Relaxed crystal structures

NiAlO2 (R-3m), no spin, relaxed in r2SCAN+U:
{"group": "R-3m", "cell": {"a": 2.802, "c": 16.902}, "sites": [["Ni", "3a", 0, 0, 0], ["Al", "3b", 0, 0, 0.5], ["O", "6c", 0, 0, 0.1092]]}
